Relaxed structures from a DFT study of Pt(MeCp)Me3 adsorbed on Mo(110), with half a layer of O in threefold hollows (2×1)

They can include metastable forms and reference structures, such as a clean host or a free molecule. Learned potentials proposed many of the starting structures, and made any amorphous part.

A slab (C9H16Mo64O8Pt), relaxed in r2SCAN+rVV10 with the first 32 atoms held:
98
Lattice="10.8912 0 0 -3.6304 10.2683 0 0 0 29" pbc="T T F"
Mo 0.908 1.284 5
Mo 3.63 1.284 5
Mo 6.353 1.284 5
Mo 9.076 1.284 5
Mo 0 3.851 5
Mo 2.723 3.851 5
Mo 5.446 3.851 5
Mo 8.168 3.851 5
Mo -0.908 6.418 5
Mo 1.815 6.418 5
Mo 4.538 6.418 5
Mo 7.261 6.418 5
Mo -1.815 8.985 5
Mo 0.908 8.985 5
Mo 3.63 8.985 5
Mo 6.353 8.985 5
Mo 0 0 7.223
Mo 2.723 0 7.223
Mo 5.446 0 7.223
Mo 8.168 0 7.223
Mo -0.908 2.567 7.223
Mo 1.815 2.567 7.223
Mo 4.538 2.567 7.223
Mo 7.261 2.567 7.223
Mo -1.815 5.134 7.223
Mo 0.908 5.134 7.223
Mo 3.63 5.134 7.223
Mo 6.353 5.134 7.223
Mo -2.723 7.701 7.223
Mo 0 7.701 7.223
Mo 2.723 7.701 7.223
Mo 5.446 7.701 7.223
Mo 3.613 1.304 9.425
Mo 9.056 1.299 9.427
Mo 2.702 3.862 9.425
Mo 8.15 3.864 9.432
Mo 1.796 6.431 9.425
Mo 7.243 6.436 9.441
Mo 0.889 9 9.426
Mo 6.34 8.995 9.438
Mo 0.901 1.291 9.482
Mo 6.347 1.292 9.484
Mo -0.009 3.859 9.487
Mo 5.445 3.859 9.484
Mo -0.92 6.431 9.489
Mo 4.536 6.425 9.48
Mo -1.819 8.991 9.488
Mo 3.627 8.991 9.482
Mo 5.342 0.082 11.625
Mo 10.78 0.091 11.617
Mo 4.425 2.647 11.63
Mo 9.875 2.642 11.639
Mo 3.508 5.201 11.613
Mo 8.97 5.209 11.626
Mo 2.604 7.787 11.625
Mo 1.831 2.534 11.699
Mo 7.278 2.538 11.698
Mo 0.928 5.097 11.695
Mo 6.367 5.103 11.698
Mo 0.024 7.672 11.688
Mo 5.457 7.676 11.704
Mo 8.046 7.76 11.687
Mo -0.887 10.241 11.687
Mo 4.555 10.241 11.695
O 1.306 0.903 12.816
O 6.751 0.914 12.816
O 0.392 3.475 12.821
O 5.839 3.474 12.819
O -0.486 6.042 12.817
O 4.909 6.035 12.787
O -1.362 8.64 12.821
O 4.019 8.617 12.814
H -1.876 6.766 14.37
H 7.509 8.996 14.437
C 7.962 6.81 14.599
C 7.155 7.991 14.615
H 4.304 4.847 15.036
H 7.475 4.69 15.142
C 7.165 5.722 15.07
C 5.868 7.622 15.145
H 5.019 8.279 15.26
C 5.868 6.228 15.399
C 4.716 5.416 15.874
H 3.926 6.048 16.279
H 5.02 4.701 16.64
Pt 7.444 7.246 16.841
H -0.925 7.812 17.241
H -1.18 6.046 17.305
H -3.111 9.793 17.259
C -1.564 7.016 17.628
C 7.389 9.004 17.904
H 6.355 9.224 18.171
H 7.042 5.319 18.547
C 6.755 6.372 18.562
H 5.667 6.464 18.569
H -1.568 7.056 18.717
H -2.898 8.948 18.809
H 7.165 6.848 19.451

A slab (C9H16Mo64O8Pt), relaxed in r2SCAN+rVV10 with the first 32 atoms held:
98
Lattice="10.8912 0 0 -3.6304 10.2683 0 0 0 29" pbc="T T F"
Mo 0.908 1.284 5
Mo 3.63 1.284 5
Mo 6.353 1.284 5
Mo 9.076 1.284 5
Mo 0 3.851 5
Mo 2.723 3.851 5
Mo 5.446 3.851 5
Mo 8.168 3.851 5
Mo -0.908 6.418 5
Mo 1.815 6.418 5
Mo 4.538 6.418 5
Mo 7.261 6.418 5
Mo -1.815 8.985 5
Mo 0.908 8.985 5
Mo 3.63 8.985 5
Mo 6.353 8.985 5
Mo 0 0 7.223
Mo 2.723 0 7.223
Mo 5.446 0 7.223
Mo 8.168 0 7.223
Mo -0.908 2.567 7.223
Mo 1.815 2.567 7.223
Mo 4.538 2.567 7.223
Mo 7.261 2.567 7.223
Mo -1.815 5.134 7.223
Mo 0.908 5.134 7.223
Mo 3.63 5.134 7.223
Mo 6.353 5.134 7.223
Mo -2.723 7.701 7.223
Mo 0 7.701 7.223
Mo 2.723 7.701 7.223
Mo 5.446 7.701 7.223
Mo 3.609 1.295 9.425
Mo 9.057 1.297 9.432
Mo 2.703 3.864 9.425
Mo 8.151 3.869 9.441
Mo 1.797 6.433 9.426
Mo 7.248 6.428 9.438
Mo 0.89 9.005 9.426
Mo 6.333 9.001 9.427
Mo 0.899 1.292 9.487
Mo 6.352 1.292 9.484
Mo -0.012 3.864 9.489
Mo 5.444 3.858 9.48
Mo -0.911 6.424 9.488
Mo 4.534 6.424 9.482
Mo -1.821 8.993 9.482
Mo 3.624 8.993 9.484
Mo 5.332 0.081 11.631
Mo 10.782 0.075 11.639
Mo 4.415 2.634 11.613
Mo 9.877 2.642 11.625
Mo 3.511 5.22 11.624
Mo 2.619 7.783 11.625
Mo 8.057 7.793 11.616
Mo 1.835 2.53 11.696
Mo 7.275 2.537 11.699
Mo 0.932 5.105 11.689
Mo 6.364 5.109 11.704
Mo 8.954 5.193 11.687
Mo 0.021 7.674 11.686
Mo 5.462 7.674 11.694
Mo -0.892 10.235 11.7
Mo 4.555 10.239 11.698
O 1.299 0.908 12.821
O 6.747 0.908 12.819
O 0.42 3.475 12.818
O 5.817 3.47 12.788
O -0.454 6.073 12.822
O 4.926 6.051 12.813
O -1.417 8.604 12.816
O 4.028 8.616 12.816
H -0.99 4.187 14.373
H 8.445 6.45 14.417
C 8.849 4.256 14.602
C 8.068 5.455 14.603
H 5.147 2.381 15.058
C 8.03 3.193 15.087
C 6.774 5.121 15.138
H 8.316 2.154 15.17
H 5.941 5.797 15.248
C 6.743 3.73 15.409
C 5.573 2.948 15.89
H 4.796 3.601 16.288
H 5.861 2.234 16.663
Pt 8.342 4.731 16.838
H -0.025 5.3 17.223
H -2.236 7.285 17.231
H -0.278 3.535 17.292
C -0.661 4.504 17.616
C 8.293 6.495 17.892
H 7.263 6.704 18.185
H 7.971 2.818 18.569
H 6.577 3.94 18.574
C 7.666 3.866 18.569
H -0.659 4.548 18.704
H -1.971 6.454 18.78
H 8.067 4.361 19.452

A slab (C9H16Mo64O8Pt), relaxed in r2SCAN+rVV10 with the first 32 atoms held:
98
Lattice="10.8912 0 0 -3.6304 10.2683 0 0 0 29" pbc="T T F"
Mo 0.908 1.284 5
Mo 3.63 1.284 5
Mo 6.353 1.284 5
Mo 9.076 1.284 5
Mo 0 3.851 5
Mo 2.723 3.851 5
Mo 5.446 3.851 5
Mo 8.168 3.851 5
Mo -0.908 6.418 5
Mo 1.815 6.418 5
Mo 4.538 6.418 5
Mo 7.261 6.418 5
Mo -1.815 8.985 5
Mo 0.908 8.985 5
Mo 3.63 8.985 5
Mo 6.353 8.985 5
Mo 0 0 7.223
Mo 2.723 0 7.223
Mo 5.446 0 7.223
Mo 8.168 0 7.223
Mo -0.908 2.567 7.223
Mo 1.815 2.567 7.223
Mo 4.538 2.567 7.223
Mo 7.261 2.567 7.223
Mo -1.815 5.134 7.223
Mo 0.908 5.134 7.223
Mo 3.63 5.134 7.223
Mo 6.353 5.134 7.223
Mo -2.723 7.701 7.223
Mo 0 7.701 7.223
Mo 2.723 7.701 7.223
Mo 5.446 7.701 7.223
Mo 3.613 1.303 9.426
Mo 9.056 1.299 9.426
Mo 2.701 3.862 9.426
Mo 8.151 3.865 9.431
Mo 1.796 6.43 9.425
Mo 7.243 6.436 9.44
Mo 0.89 8.999 9.427
Mo 6.339 8.995 9.438
Mo 0.901 1.291 9.481
Mo 6.347 1.291 9.483
Mo -0.008 3.859 9.487
Mo 5.444 3.859 9.482
Mo -0.919 6.431 9.489
Mo 4.535 6.425 9.482
Mo -1.819 8.991 9.489
Mo 3.628 8.99 9.483
Mo 5.342 0.082 11.626
Mo 10.78 0.093 11.613
Mo 4.425 2.647 11.629
Mo 9.875 2.643 11.638
Mo 3.51 5.202 11.617
Mo 8.968 5.21 11.628
Mo 2.607 7.786 11.625
Mo 1.831 2.534 11.7
Mo 7.279 2.538 11.694
Mo 0.927 5.097 11.695
Mo 6.364 5.103 11.692
Mo 0.026 7.672 11.689
Mo 5.463 7.674 11.713
Mo 8.05 7.759 11.681
Mo -0.886 10.24 11.688
Mo 4.555 10.241 11.695
O 1.307 0.902 12.815
O 6.753 0.916 12.816
O 0.391 3.475 12.822
O 5.842 3.476 12.815
O -0.487 6.043 12.818
O 4.913 6.028 12.797
O -1.366 8.636 12.82
O 4.019 8.619 12.816
H 7.49 8.997 14.329
H -1.844 6.781 14.449
C 7.152 7.999 14.571
C 7.995 6.83 14.684
H 7.203 3.682 14.81
C 5.877 7.645 15.114
C 7.228 5.771 15.238
H 5.021 8.299 15.184
H 8.777 4.299 15.343
C 7.699 4.38 15.491
C 5.917 6.286 15.509
H 5.085 5.713 15.889
H 7.463 4.06 16.508
H -1.549 9.224 16.69
Pt 7.405 7.502 16.86
H -0.926 7.71 17.398
C -1.742 8.434 17.419
H 6.524 9.8 17.733
C 6.462 8.793 18.149
H 8.487 5.549 18.194
H 5.417 8.492 18.231
H -1.812 8.87 18.414
C 7.759 6.308 18.49
H 6.819 5.834 18.775
H 6.92 8.784 19.136
H 8.153 6.873 19.333

A slab (C9H16Mo64O8Pt), relaxed in r2SCAN+rVV10 with the first 32 atoms held:
98
Lattice="10.8912 0 0 -3.6304 10.2683 0 0 0 29" pbc="T T F"
Mo 0.908 1.284 5
Mo 3.63 1.284 5
Mo 6.353 1.284 5
Mo 9.076 1.284 5
Mo 0 3.851 5
Mo 2.723 3.851 5
Mo 5.446 3.851 5
Mo 8.168 3.851 5
Mo -0.908 6.418 5
Mo 1.815 6.418 5
Mo 4.538 6.418 5
Mo 7.261 6.418 5
Mo -1.815 8.985 5
Mo 0.908 8.985 5
Mo 3.63 8.985 5
Mo 6.353 8.985 5
Mo 0 0 7.223
Mo 2.723 0 7.223
Mo 5.446 0 7.223
Mo 8.168 0 7.223
Mo -0.908 2.567 7.223
Mo 1.815 2.567 7.223
Mo 4.538 2.567 7.223
Mo 7.261 2.567 7.223
Mo -1.815 5.134 7.223
Mo 0.908 5.134 7.223
Mo 3.63 5.134 7.223
Mo 6.353 5.134 7.223
Mo -2.723 7.701 7.223
Mo 0 7.701 7.223
Mo 2.723 7.701 7.223
Mo 5.446 7.701 7.223
Mo 3.612 1.304 9.425
Mo 9.058 1.298 9.43
Mo 2.702 3.867 9.428
Mo 8.151 3.863 9.429
Mo 1.794 6.432 9.429
Mo 7.246 6.433 9.433
Mo 0.888 8.999 9.426
Mo 6.341 8.997 9.438
Mo 0.9 1.292 9.484
Mo 6.348 1.291 9.484
Mo -0.009 3.86 9.487
Mo 5.443 3.858 9.483
Mo -0.92 6.431 9.489
Mo 4.534 6.425 9.481
Mo -1.82 8.994 9.487
Mo 3.627 8.992 9.481
Mo 5.336 0.082 11.626
Mo 10.778 0.084 11.635
Mo 4.428 2.649 11.629
Mo 9.874 2.643 11.636
Mo 3.51 5.21 11.626
Mo 8.966 5.21 11.631
Mo 2.598 7.784 11.624
Mo 1.833 2.543 11.695
Mo 7.28 2.534 11.7
Mo 0.921 5.104 11.701
Mo 6.363 5.095 11.686
Mo 0.016 7.672 11.696
Mo 5.446 7.668 11.681
Mo 8.048 7.755 11.675
Mo -0.886 10.241 11.685
Mo 4.552 10.239 11.694
O 1.322 0.924 12.805
O 6.75 0.908 12.819
O 0.391 3.479 12.817
O 5.843 3.475 12.817
O -0.514 6.048 12.82
O 4.931 6.036 12.806
O -1.381 8.642 12.818
O 4.028 8.606 12.812
H 7.085 7.674 13.712
H 5.897 9.86 14.339
H 7.144 6.094 14.556
C 7.393 7.153 14.656
H 3.704 6.997 14.803
H -2.426 7.289 14.791
H -3.26 9.834 14.773
H 3.306 9.728 14.965
C 6.616 9.787 15.167
H 10.089 0.358 15.847
C 4.091 7.185 15.792
C 3.268 9.635 16.05
Pt 6.245 8.005 16.129
H 5.06 5.237 16.33
H 2.216 9.595 16.345
H 7.333 0.265 16.49
C 3.974 8.408 16.512
H -2.15 8.874 16.462
C 4.808 6.25 16.608
C -2.858 8.355 17.105
H -2.428 7.4 17.411
C 5.148 6.894 17.819
C 4.65 8.24 17.759
H -3.06 8.967 17.985
H 4.724 8.982 18.539
H 5.7 6.459 18.638

A slab (C9H16Mo64O8Pt), relaxed in rev-vdW-DF2 with the first 32 atoms held:
98
Lattice="10.9054 0 0 -3.6351 10.2817 0 0 0 29.0377" pbc="T T F"
Mo 0.909 1.286 5.007
Mo 3.635 1.286 5.007
Mo 6.361 1.286 5.007
Mo 9.088 1.286 5.007
Mo 0 3.856 5.007
Mo 2.727 3.856 5.007
Mo 5.453 3.856 5.007
Mo 8.179 3.856 5.007
Mo -0.909 6.426 5.007
Mo 1.817 6.426 5.007
Mo 4.544 6.426 5.007
Mo 7.27 6.426 5.007
Mo -1.817 8.997 5.007
Mo 0.909 8.997 5.007
Mo 3.635 8.997 5.007
Mo 6.361 8.997 5.007
Mo 0 0 7.232
Mo 2.727 0 7.232
Mo 5.453 0 7.232
Mo 8.179 0 7.232
Mo -0.909 2.57 7.232
Mo 1.817 2.57 7.232
Mo 4.544 2.57 7.232
Mo 7.27 2.57 7.232
Mo -1.817 5.141 7.232
Mo 0.909 5.141 7.232
Mo 3.635 5.141 7.232
Mo 6.361 5.141 7.232
Mo -2.727 7.711 7.232
Mo 0 7.711 7.232
Mo 2.727 7.711 7.232
Mo 5.453 7.711 7.232
Mo 3.616 1.306 9.437
Mo 9.067 1.302 9.438
Mo 2.704 3.869 9.437
Mo 8.159 3.87 9.442
Mo 1.797 6.44 9.436
Mo 7.251 6.445 9.45
Mo 0.889 9.013 9.438
Mo 6.347 9.008 9.448
Mo 0.901 1.294 9.494
Mo 6.354 1.293 9.496
Mo -0.01 3.864 9.499
Mo 5.45 3.864 9.496
Mo -0.921 6.439 9.5
Mo 4.54 6.434 9.493
Mo -1.823 9.003 9.5
Mo 3.63 9.004 9.494
Mo 5.345 0.09 11.642
Mo 10.792 0.097 11.633
Mo 4.428 2.657 11.647
Mo 3.511 5.217 11.631
Mo 8.978 5.222 11.638
Mo 2.605 7.802 11.641
Mo 1.825 2.545 11.71
Mo 7.28 2.549 11.708
Mo 9.884 2.654 11.655
Mo 0.921 5.112 11.707
Mo 6.368 5.118 11.708
Mo 0.015 7.688 11.699
Mo 5.455 7.692 11.712
Mo 8.053 7.779 11.697
Mo -0.896 10.261 11.698
Mo 4.553 10.261 11.705
O 1.312 0.909 12.841
O 6.765 0.919 12.841
O 0.397 3.484 12.845
O 5.851 3.484 12.842
O -0.489 6.055 12.842
O 4.923 6.052 12.816
O 4.026 8.633 12.838
O -1.365 8.652 12.845
H -1.949 6.677 14.434
H 7.606 9.024 14.474
C 7.903 6.801 14.674
C 7.181 8.042 14.675
H 4.024 5.22 15.133
C 7.031 5.779 15.17
C 5.871 7.775 15.216
H 7.264 4.719 15.254
H 5.067 8.5 15.328
C 5.77 6.384 15.498
C 4.556 5.668 15.988
H 3.864 6.354 16.495
H 4.818 4.856 16.68
Pt 7.434 7.307 16.915
H -0.894 7.712 17.237
H -2.948 9.84 17.334
H -1.273 5.962 17.407
C -1.581 6.98 17.686
C 7.486 9.082 17.976
H 6.457 9.383 18.214
H 6.917 5.392 18.629
C 6.722 6.473 18.664
H 5.64 6.661 18.71
H -1.557 7.082 18.778
H -2.843 8.986 18.905
H 7.206 6.904 19.548

A slab (C9H16Mo64O8Pt), relaxed in vdW-DF2 with the first 32 atoms held:
98
Lattice="11.1831 0 0 -3.7277 10.5435 0 0 0 29.7772" pbc="T T F"
Mo 0.932 1.318 5.134
Mo 3.727 1.318 5.134
Mo 6.523 1.318 5.134
Mo 9.319 1.318 5.134
Mo 0 3.954 5.134
Mo 2.796 3.954 5.134
Mo 5.592 3.954 5.134
Mo 8.387 3.954 5.134
Mo -0.932 6.59 5.134
Mo 1.864 6.59 5.134
Mo 4.66 6.59 5.134
Mo 7.456 6.59 5.134
Mo -1.864 9.226 5.134
Mo 0.932 9.226 5.134
Mo 3.727 9.226 5.134
Mo 6.523 9.226 5.134
Mo 0 0 7.417
Mo 2.796 0 7.417
Mo 5.592 0 7.417
Mo 8.387 0 7.417
Mo -0.932 2.636 7.417
Mo 1.864 2.636 7.417
Mo 4.66 2.636 7.417
Mo 7.456 2.636 7.417
Mo -1.864 5.272 7.417
Mo 0.932 5.272 7.417
Mo 3.727 5.272 7.417
Mo 6.523 5.272 7.417
Mo -2.796 7.907 7.417
Mo 0 7.907 7.417
Mo 2.796 7.907 7.417
Mo 5.592 7.907 7.417
Mo 0.928 1.326 9.739
Mo 3.708 1.338 9.679
Mo 6.52 1.326 9.74
Mo 9.298 1.335 9.681
Mo -0.005 3.962 9.742
Mo 2.773 3.969 9.68
Mo 5.592 3.962 9.739
Mo 8.367 3.969 9.683
Mo -0.939 6.6 9.742
Mo 1.843 6.606 9.68
Mo 4.66 6.598 9.736
Mo 7.436 6.608 9.687
Mo -1.867 9.232 9.741
Mo 0.912 9.243 9.68
Mo 3.726 9.233 9.739
Mo 6.506 9.241 9.686
Mo 5.465 0.088 11.942
Mo 11.053 0.092 11.938
Mo 4.526 2.723 11.944
Mo 3.588 5.348 11.932
Mo 9.191 5.354 11.942
Mo 2.66 7.998 11.943
Mo 1.893 2.597 12.015
Mo 7.486 2.597 12.014
Mo 10.121 2.719 11.951
Mo 0.963 5.23 12.013
Mo 6.554 5.232 12.01
Mo 0.036 7.871 12.007
Mo 5.619 7.872 12.013
Mo 8.25 7.984 11.968
Mo -0.897 10.51 12.006
Mo 4.691 10.506 12.013
O 1.341 0.922 13.138
O 6.934 0.927 13.139
O 0.405 3.561 13.142
O 5.998 3.559 13.139
O -0.512 6.199 13.139
O 5.053 6.191 13.113
O 4.136 8.835 13.139
O -1.423 8.855 13.135
H -1.898 7.043 15.018
H 7.588 9.136 15.14
C 8.237 6.996 15.262
C 7.333 8.103 15.321
H 4.678 4.741 15.396
C 7.512 5.816 15.644
H 7.906 4.81 15.676
C 6.053 7.603 15.756
C 6.157 6.191 15.932
H 5.147 8.182 15.85
C 5.04 5.25 16.294
H 4.2 5.786 16.741
H 5.372 4.482 16.995
Pt 7.621 7.282 17.647
H -0.973 7.693 18.092
H -2.999 9.797 18.287
H -1.367 5.971 18.368
C -1.675 7 18.556
H 6.481 9.438 18.701
C 7.508 9.079 18.753
H 6.918 5.244 19.186
C 6.769 6.316 19.319
H 5.705 6.554 19.329
H -1.722 7.183 19.628
H 7.795 8.92 19.791
H 7.234 6.645 20.246
